Relaxed structures: Sr on InGaP2(110)

The contact is strained to fit the semiconductor's face, in one or more orientations, and the learned potential PET-MAD chose the terminations. DFT then relaxed each cell, with the semiconductor's middle held.

A periodic cell with two interfaces (Ga30In31P67Sr31), relaxed in r2SCAN:
159
Lattice="-8.0041 5.7136 0 -4.002 -11.4271 0 -4.0373 -2.2564 37.5725" pbc="T T T"
In -6.003 -8.57 0
P -8.004 -7.021 0
P -4.002 -7.021 0
In -10.005 -2.857 0
In -6.003 -2.857 0
In -2.001 -2.857 0
P -8.004 -1.308 0
P -4.002 -1.308 0
In -6.003 2.857 0
P -8.004 4.406 0
P -6.003 -10.119 2.001
Ga -12.006 -5.714 2.001
Ga -8.004 -5.714 2.001
Ga -4.002 -5.714 2.001
P -10.005 -4.406 2.001
P -6.003 -4.406 2.001
P -2.001 -4.406 2.001
Ga -8.004 0 2.001
Ga -4.002 0 2.001
P -6.003 1.308 2.001
In -6.003 -8.57 4.002
P -8.004 -7.021 4.002
P -4.002 -7.021 4.002
In -10.005 -2.857 4.002
In -6.003 -2.857 4.002
In -2.001 -2.857 4.002
P -8.004 -1.308 4.002
P -4.002 -1.308 4.002
In -6.003 2.857 4.002
P -8.004 4.406 4.002
P -6.003 -10.119 6.003
Ga -12.006 -5.714 6.003
Ga -8.004 -5.714 6.003
Ga -4.002 -5.714 6.003
P -10.005 -4.406 6.003
P -6.003 -4.406 6.003
Ga -8.004 0 6.003
Ga -4.002 0 6.003
P -10.005 1.308 6.003
P -6.003 1.308 6.003
P -3.891 -7.042 7.944
In -5.943 -8.503 8
P -8.037 -7.026 7.989
In -6.13 -2.92 8.042
P -4.011 -1.434 7.996
P -8.008 -1.234 7.973
In -5.997 2.812 8.044
P -7.972 4.4 7.998
In -1.919 -2.933 8.066
In -9.871 -2.975 8.162
Ga -8.487 -5.159 9.436
Ga -3.955 0.366 9.468
P -5.99 -10.053 10.02
Ga -4.221 -5.896 9.996
Ga -7.947 -0.041 10.032
Ga -12.172 -6.001 10.124
P -6.192 -4.536 10.055
P -5.934 1.306 10.215
P -9.992 1.415 10.238
In -10.136 -2.683 11.016
Sr -4.427 -2.542 11.156
P -10.06 -5.321 11.319
In -8.998 3.526 11.812
P -7.843 -1.543 11.875
P -4.157 -7.117 11.971
Sr -9.108 -7.97 12.173
Sr -5.26 -9.769 12.795
Sr -7.479 -4.333 12.773
Sr -9.986 0.223 13.149
P -2.971 -1.18 13.417
Sr -5.882 0.124 13.537
P -7.653 2.512 13.768
P -7.213 -8.407 14.575
In -4.321 -3.088 14.807
In -12.539 -6.698 14.875
Sr -5.214 -6.266 15.375
P -10.303 -1.136 15.968
Sr -7.237 -11.095 16.081
Sr -9.644 -7.953 16.118
Sr -11.117 -3.942 16.394
Sr -7.515 -2.092 16.399
Sr -9.047 1.6 16.455
P -6.131 0.49 16.634
Sr -4.395 -2.663 18.548
Sr -10.782 -0.913 18.938
Sr -6.466 -8.562 19.125
Sr -8.161 -5.061 19.239
Sr -12.466 -6.696 19.429
Sr -6.131 0.95 19.509
Sr -7.82 -1.94 21.478
Sr -9.213 1.733 21.77
Sr -11.541 -3.77 21.891
P -10.606 -0.93 21.911
P -6.547 -8.276 22.005
Sr -5.316 -5.426 22.251
Sr -7.357 -11.216 22.404
Sr -9.415 -7.329 22.397
P -12.451 -6.755 22.705
P -6.543 0.525 22.777
P -8.38 -4.367 23.265
Sr -5.906 -1.983 24.7
Sr -9.828 -1.67 24.686
Sr -6.019 -7.913 24.89
Sr -10.064 3.096 25.037
Sr -10.294 -9.728 25.61
Sr -11.879 -5.467 25.594
In -7.214 -10.802 25.757
In -4.307 -4.938 25.931
Sr -8.015 -4.941 26.3
P -10.206 -0.544 27.342
P -9.986 -6.837 27.42
Ga -11.868 -2.393 27.381
Ga -8.043 -2.027 27.351
P -5.978 -0.751 27.419
Ga -7.94 -8.287 27.527
Ga -12.137 -8.187 27.526
P -14.134 -6.687 27.566
P -5.958 -6.704 27.551
Ga -4.177 -2.405 27.607
P -8.075 -3.467 29.435
In -10.012 -5.186 29.491
P -11.978 -3.56 29.519
In -10.03 -10.834 29.567
P -12.047 -9.283 29.623
P -8.009 -9.309 29.648
In -13.992 -5.107 29.58
In -6.09 -5.106 29.575
In -10.072 0.625 29.572
P -4.088 -3.567 29.653
Ga -12.041 -7.97 31.57
Ga -8.039 -7.97 31.57
P -14.042 -6.662 31.57
P -10.04 -6.662 31.57
P -6.038 -6.662 31.57
Ga -12.041 -2.256 31.57
Ga -8.039 -2.256 31.57
Ga -4.037 -2.256 31.57
P -10.04 -0.949 31.57
P -6.038 -0.949 31.57
In -10.04 -10.827 33.571
P -12.041 -9.278 33.571
P -8.039 -9.278 33.571
In -14.042 -5.113 33.571
In -10.04 -5.113 33.571
In -6.038 -5.113 33.571
P -12.041 -3.564 33.571
P -8.039 -3.564 33.571
In -10.04 0.6 33.571
P -12.041 2.149 33.571
Ga -12.041 -7.97 35.572
Ga -8.039 -7.97 35.572
P -14.042 -6.662 35.572
P -10.04 -6.662 35.572
P -6.038 -6.662 35.572
Ga -12.041 -2.256 35.572
Ga -8.039 -2.256 35.572
Ga -4.037 -2.256 35.572
P -10.04 -0.949 35.572
P -6.038 -0.949 35.572

A periodic cell with two interfaces (Ga19In21P42Sr20), relaxed in r2SCAN:
102
Lattice="0 5.7136 0 -12.0061 0 0 -0.7883 -2.5147 39.5012" pbc="T T T"
In -10.005 2.857 0
In -6.003 2.857 0
In -2.001 2.857 0
P -8.004 4.406 0
P -4.002 4.406 0
P 0 4.406 0
Ga -12.006 0 2.001
Ga -8.004 0 2.001
Ga -4.002 0 2.001
P -10.005 1.308 2.001
P -6.003 1.308 2.001
P -2.001 1.308 2.001
In -10.005 2.857 4.002
In -6.003 2.857 4.002
In -2.001 2.857 4.002
P -12.006 4.406 4.002
P -8.004 4.406 4.002
P -4.002 4.406 4.002
Ga -12.006 0 6.003
Ga -8.004 0 6.003
Ga -4.002 0 6.003
P -10.005 1.308 6.003
P -6.003 1.308 6.003
P -2.001 1.308 6.003
In -1.962 2.935 7.928
P -4.046 4.356 7.928
In -10 2.891 8.012
P -11.983 4.499 8.015
In -6.039 2.665 8.104
P -7.977 4.411 8.076
Ga -3.691 -0.038 9.836
Ga -11.951 0.169 9.975
P -1.961 1.541 10.043
P -10.026 1.524 10.143
Ga -8.259 -0.078 10.152
P -5.921 1.137 10.294
Sr -5.808 3.96 11.177
In -2.526 3.646 11.532
P -12.094 4.524 11.899
Ga -10.346 2.87 12.171
P -8.464 4.379 12.236
Sr -3.142 0.698 12.973
Sr -7.552 1.494 13.291
In -11.511 0.689 13.803
In -4.549 3.599 14.043
Sr -0.97 3.516 14.599
P -10.455 -0.859 15.761
Sr -7.315 4.6 15.858
P -3.394 4.547 16.265
P -7.16 1.75 16.629
Sr -4.194 1.688 16.688
Sr -10.083 1.988 16.798
Sr -0.831 -0.535 17.584
Sr -4.153 -1.071 19.477
Sr -7.171 1.875 19.61
Sr -1.05 2 20.397
Sr -10.117 -0.861 20.474
Sr -1.684 -1.062 23.104
Sr -4.307 1.855 23.152
Sr -9.504 2.145 23.256
Sr -7.029 -0.687 23.383
In -0.693 1.728 23.885
In -10.565 -0.625 24.063
P -4.312 -1.015 24.546
P -5.75 3.161 25.364
P -11.748 3.407 25.626
P -8.674 0.582 25.767
Sr -2.75 3.151 26.652
Sr -8.689 3.461 26.707
Sr -5.487 0.311 27.073
Sr -11.931 0.485 27.085
In -8.758 0.649 28.51
P -2.806 -0.984 29.125
Ga -4.665 2.929 29.221
Ga -0.882 2.974 29.222
P -10.622 -1.166 29.325
P -6.945 -1.189 29.325
Ga -8.793 3.096 29.842
In -2.785 0.304 31.351
In -10.882 0.304 31.46
In -6.696 0.3 31.458
P -4.768 1.949 31.471
P -0.805 1.956 31.469
P -8.789 1.758 31.711
P -10.793 -1.207 33.498
P -6.791 -1.207 33.498
P -2.789 -1.207 33.498
Ga -8.792 3.199 33.498
Ga -4.79 3.199 33.498
Ga -0.788 3.199 33.498
In -10.793 0.342 35.499
In -6.791 0.342 35.499
In -2.789 0.342 35.499
P -8.792 1.891 35.499
P -4.79 1.891 35.499
P -0.788 1.891 35.499
P -10.793 -1.207 37.5
P -6.791 -1.207 37.5
P -2.789 -1.207 37.5
Ga -8.792 3.199 37.5
Ga -4.79 3.199 37.5
Ga -0.788 3.199 37.5
